Relaxed surfaces of ScOI (C2/m)

Miller indices refer to the conventional cell with roughly a = 19.9 Å, b = 3.9 Å, c = 7.2 Å, beta = 93.4°. A slab's termination, or an adsorbate's site, needn't be the most stable one. Unless it was free, the lattice is the bulk crystal's, which may come from another functional.

A (100) slab (8 I, 8 O and 8 Sc atoms), relaxed in r2SCAN+rVV10:
24
Lattice="3.8133 0 0 0 7.1223 0 0 0 30.7152" pbc="T T F"
I 0 5.927 7.26
I 1.907 2.381 7.64
Sc 0 0.611 9.521
Sc 0 4.154 9.538
O 1.907 0.579 10.401
O 1.907 4.189 10.393
O 0 2.36 10.609
O 0 5.969 10.604
Sc 1.907 2.395 11.465
Sc 1.907 5.938 11.483
I 0 4.164 13.37
I 1.907 0.627 13.741
I 1.907 5.317 16.975
I 0 1.78 17.345
Sc 1.907 0.006 19.232
Sc 1.907 3.548 19.251
O 0 3.583 20.106
O 0 7.097 20.111
O 1.907 1.754 20.322
O 1.907 5.364 20.314
Sc 0 1.789 21.177
Sc 0 5.332 21.194
I 1.907 3.562 23.076
I 0 0.017 23.455

A (100) slab (12 I, 12 O and 12 Sc atoms), relaxed in r2SCAN+rVV10 with the first 12 atoms held:
36
Lattice="3.8133 0 0 0 7.1223 0 0 0 40.1378" pbc="T T F"
I 1.907 5.321 16.873
I 0 1.795 17.233
Sc 1.907 0.013 19.102
Sc 1.907 3.557 19.125
O 0 3.593 19.963
O 0 7.103 19.963
O 1.907 1.761 20.175
O 1.907 5.374 20.174
Sc 0 1.797 21.013
Sc 0 5.341 21.036
I 1.907 3.559 22.904
I 0 0.033 23.265
I 0 5.929 7.167
I 1.907 2.384 7.546
Sc 0 0.613 9.428
Sc 0 4.157 9.444
O 1.907 0.581 10.307
O 1.907 4.192 10.299
O 0 2.363 10.516
O 0 5.971 10.511
Sc 1.907 2.398 11.371
Sc 1.907 5.94 11.388
I 0 4.166 13.276
I 1.907 0.629 13.643
I 0 4.725 26.495
I 1.907 1.188 26.862
Sc 0 6.536 28.749
Sc 0 2.956 28.767
O 1.907 2.991 29.622
O 1.907 6.505 29.627
O 0 1.162 29.839
O 0 4.772 29.831
Sc 1.907 1.197 30.694
Sc 1.907 4.741 30.71
I 0 2.97 32.592
I 1.907 6.547 32.971
